Relaxed structures: F-43m AlSb(110) on Pnma CaTiO3(001)

3 cells of AlSb(110) on 2 of CaTiO3(001), with [1-1-2] along [010]; the film is strained by +2.0% and +0.9% in the plane and −0.8% along its normal. The learned potential PET-MAD placed the film on the substrate, for up to three pairs of terminations. DFT then relaxed up to 6 Å on each side of the interface, with the rest of the substrate held and the rest of the film rigid, and the same atoms of each slab alone.

The interface (33 Al, 28 Ca, 84 O, 33 Sb and 28 Ti atoms), relaxed in r2SCAN+rVV10:
206
Lattice="0 7.62 0 -10.8882 0 0 0 0 56" pbc="T T F"
O -9.116 0.066 7.225
O -3.672 0.066 7.225
O -9.116 3.748 7.226
O -3.672 3.748 7.226
O -5.629 5.718 7.699
O -0.185 5.718 7.699
Ca -8.003 5.718 7.925
Ca -2.559 5.718 7.925
Ca -7.963 1.909 8.136
Ca -2.519 1.909 8.136
O -5.611 1.907 8.163
O -0.167 1.907 8.163
Ti -10.605 3.86 8.152
Ti -5.161 3.86 8.152
Ti -10.604 7.574 8.151
Ti -5.16 7.574 8.151
O -7.079 4.017 9.233
O -1.635 4.017 9.233
O -7.079 7.417 9.233
O -1.635 7.417 9.233
O -9.838 4.062 9.781
O -4.394 4.062 9.781
O -9.837 7.368 9.778
O -4.393 7.368 9.778
O -8.315 1.905 10.411
O -2.871 1.905 10.411
Ti -8.095 0.005 10.786
Ti -2.651 0.005 10.786
Ti -8.095 3.811 10.788
Ti -2.651 3.811 10.788
Ca -5.654 5.717 10.804
Ca -0.21 5.717 10.804
Ca -10.644 1.906 10.861
Ca -5.2 1.906 10.861
O -8.051 5.715 11.201
O -2.607 5.715 11.201
O -6.59 0.312 11.935
O -1.146 0.312 11.935
O -6.591 3.498 11.936
O -1.147 3.498 11.936
O -9.309 0.304 12.372
O -3.865 0.304 12.372
O -9.309 3.506 12.372
O -3.865 3.506 12.372
O -10.789 5.715 13.086
O -5.345 5.715 13.086
Ti -5.444 0 13.494
Ti 0 0 13.494
Ca -7.941 1.905 13.45
Ca -2.497 1.905 13.45
Ti -5.444 3.81 13.494
Ti 0 3.81 13.494
Ca -8.391 5.715 13.538
Ca -2.947 5.715 13.538
O -5.543 1.905 13.902
O -0.099 1.905 13.902
O -7.024 4.114 14.616
O -1.579 4.114 14.616
O -7.024 7.316 14.616
O -1.579 7.316 14.616
O -9.746 4.114 15.053
O -4.302 4.114 15.053
O -9.746 7.316 15.053
O -4.302 7.316 15.053
O -8.265 1.905 15.767
O -2.821 1.905 15.767
Ca -5.669 5.715 16.131
Ca -0.225 5.715 16.131
Ti -8.166 0 16.175
Ti -2.722 0 16.175
Ca -10.663 1.905 16.219
Ca -5.219 1.905 16.219
Ti -8.166 3.81 16.175
Ti -2.722 3.81 16.175
O -8.067 5.715 16.584
O -2.623 5.715 16.584
O -6.587 0.304 17.297
O -1.143 0.304 17.297
O -6.587 3.506 17.297
O -1.143 3.506 17.297
O -9.309 0.304 17.735
O -3.865 0.304 17.735
O -9.309 3.506 17.735
O -3.865 3.506 17.735
O -10.789 5.715 18.448
O -5.345 5.715 18.448
Ca -7.941 1.905 18.813
Ca -2.497 1.905 18.813
Ti -5.444 0 18.857
Ti 0 0 18.857
Ti -5.444 3.81 18.857
Ti 0 3.81 18.857
Ca -8.391 5.715 18.901
Ca -2.947 5.715 18.901
O -5.543 1.905 19.265
O -0.099 1.905 19.265
O -1.561 7.313 19.93
O -7.026 4.112 19.956
O -1.574 4.106 19.96
O -6.974 7.342 20.036
O -9.704 4.138 20.439
O -4.309 4.09 20.424
O -9.707 7.31 20.437
O -4.284 7.315 20.391
O -2.831 1.902 21.102
O -8.274 1.918 21.197
Ca -5.614 5.722 21.43
Ca -0.286 5.736 21.449
Ca -10.672 1.822 21.539
Ca -5.197 1.851 21.543
Ti -8.128 3.799 21.523
Ti -2.794 3.797 21.541
Ti -2.733 0.036 21.591
Ti -8.229 7.577 21.591
O -2.654 5.687 21.915
O -7.904 5.728 21.966
O -1.068 0.185 22.477
O -1.067 3.504 22.524
O -6.416 3.511 22.554
O -6.588 0.498 22.867
O -9.233 0.128 23.138
O -3.875 0.329 23.095
O -3.747 3.492 23.18
O -9.188 3.649 23.181
O -10.875 5.659 23.844
O -5.192 5.781 23.799
Ti -0.073 3.745 23.98
Ti -5.562 3.999 24.172
Ca -2.753 5.649 24.211
Ca -8.466 5.718 24.207
Ti -5.57 7.607 24.245
Ti -0.273 0.032 24.277
Ca -8.223 1.899 24.276
O -10.735 1.86 24.401
Ca -2.762 1.955 24.582
O -7.053 4.06 25.009
O -1.868 7.572 25.008
O -4.997 1.547 25.23
O -1.328 3.86 25.352
O -7 7.143 25.42
Sb -3.958 4.466 26.948
Sb -10.499 6.719 26.946
Al -5.097 2.005 27.002
Al -1.221 4.472 27.024
Al -7.785 7.161 27.074
Sb -7.693 2.102 27.281
Al -0.883 0.518 28.935
Sb -3.669 0.584 28.89
Sb -0.184 3.114 29.1
Sb -7.274 5.706 29.225
Al -4.64 5.711 29.185
Al -8.406 3.294 29.409
Al -4.566 1.845 31.167
Sb -0.109 6.954 31.227
Sb -7.29 1.884 31.344
Sb -3.703 4.397 31.288
Al -1.039 4.417 31.27
Al -8.293 7.024 31.291
Sb -3.717 0.613 33.421
Al -1.013 0.625 33.42
Al -8.272 3.165 33.42
Sb -0.088 3.153 33.421
Sb -7.346 5.693 33.421
Al -4.642 5.705 33.42
Sb -7.346 1.883 35.583
Al -4.642 1.895 35.583
Sb -3.717 4.423 35.583
Al -1.013 4.435 35.583
Al -8.272 6.975 35.583
Sb -0.088 6.963 35.583
Sb -3.717 0.613 37.746
Al -1.013 0.625 37.745
Al -8.272 3.165 37.745
Sb -0.088 3.153 37.746
Sb -7.346 5.693 37.746
Al -4.642 5.705 37.745
Sb -7.346 1.883 39.909
Al -4.642 1.895 39.908
Sb -3.717 4.423 39.909
Al -1.013 4.435 39.908
Al -8.272 6.975 39.908
Sb -0.088 6.963 39.909
Sb -3.717 0.613 42.071
Al -1.013 0.625 42.071
Al -8.272 3.165 42.071
Sb -0.088 3.153 42.071
Sb -7.346 5.693 42.071
Al -4.642 5.705 42.071
Sb -7.364 1.903 44.25
Al -4.653 1.906 44.218
Sb -3.734 4.443 44.25
Al -1.023 4.446 44.218
Al -8.282 6.986 44.218
Sb -0.105 6.983 44.25
Sb -3.704 0.591 46.366
Sb -0.074 3.131 46.366
Sb -7.333 5.671 46.366
Al -1 0.604 46.479
Al -8.259 3.144 46.479
Al -4.629 5.684 46.479
Al -4.903 2.287 47.992
Al -1.273 4.827 47.992
Al -8.532 7.367 47.992
Sb -7.435 2.034 48.772
Sb -3.805 4.574 48.772
Sb -0.176 7.114 48.772

The strained slab of F-43m AlSb(110) alone (33 Al and 33 Sb atoms), relaxed in r2SCAN+rVV10:
66
Lattice="0 7.62 0 -10.8882 0 0 0 0 35.84" pbc="T T F"
Sb -7.432 2.027 6.889
Sb -3.804 4.568 6.888
Sb -0.174 7.107 6.889
Al -4.894 2.27 7.663
Al -1.266 4.809 7.663
Al -8.524 7.35 7.663
Al -0.983 0.595 9.192
Al -8.242 3.135 9.192
Al -4.612 5.675 9.191
Sb -3.685 0.582 9.295
Sb -0.056 3.122 9.296
Sb -7.314 5.662 9.296
Sb -7.346 1.898 11.413
Al -4.637 1.899 11.444
Sb -3.717 4.438 11.412
Al -1.008 4.439 11.444
Al -8.266 6.979 11.444
Sb -0.088 6.978 11.413
Sb -3.708 0.611 13.59
Al -1.004 0.624 13.589
Al -8.263 3.164 13.589
Sb -0.079 3.151 13.59
Sb -7.337 5.691 13.59
Al -4.633 5.704 13.589
Sb -7.337 1.881 15.753
Al -4.633 1.894 15.752
Sb -3.708 4.421 15.753
Al -1.004 4.434 15.752
Al -8.263 6.974 15.752
Sb -0.079 6.961 15.753
Sb -3.708 0.611 17.915
Al -1.004 0.624 17.915
Al -8.263 3.164 17.915
Sb -0.079 3.151 17.915
Sb -7.337 5.691 17.915
Al -4.633 5.704 17.915
Sb -7.337 1.881 20.078
Al -4.633 1.894 20.077
Sb -3.708 4.421 20.078
Al -1.004 4.434 20.077
Al -8.263 6.974 20.077
Sb -0.079 6.961 20.078
Sb -3.708 0.611 22.241
Al -1.004 0.624 22.24
Al -8.263 3.164 22.24
Sb -0.079 3.151 22.241
Sb -7.337 5.691 22.241
Al -4.633 5.704 22.24
Sb -7.355 1.901 24.419
Al -4.644 1.905 24.387
Sb -3.725 4.441 24.419
Al -1.014 4.445 24.387
Al -8.273 6.985 24.387
Sb -0.096 6.981 24.419
Sb -3.695 0.589 26.536
Sb -0.065 3.13 26.536
Sb -7.324 5.67 26.536
Al -0.991 0.602 26.648
Al -8.25 3.142 26.648
Al -4.62 5.682 26.648
Al -4.894 2.285 28.162
Al -1.264 4.825 28.162
Al -8.523 7.365 28.162
Sb -7.426 2.033 28.941
Sb -3.796 4.572 28.941
Sb -0.167 7.112 28.941
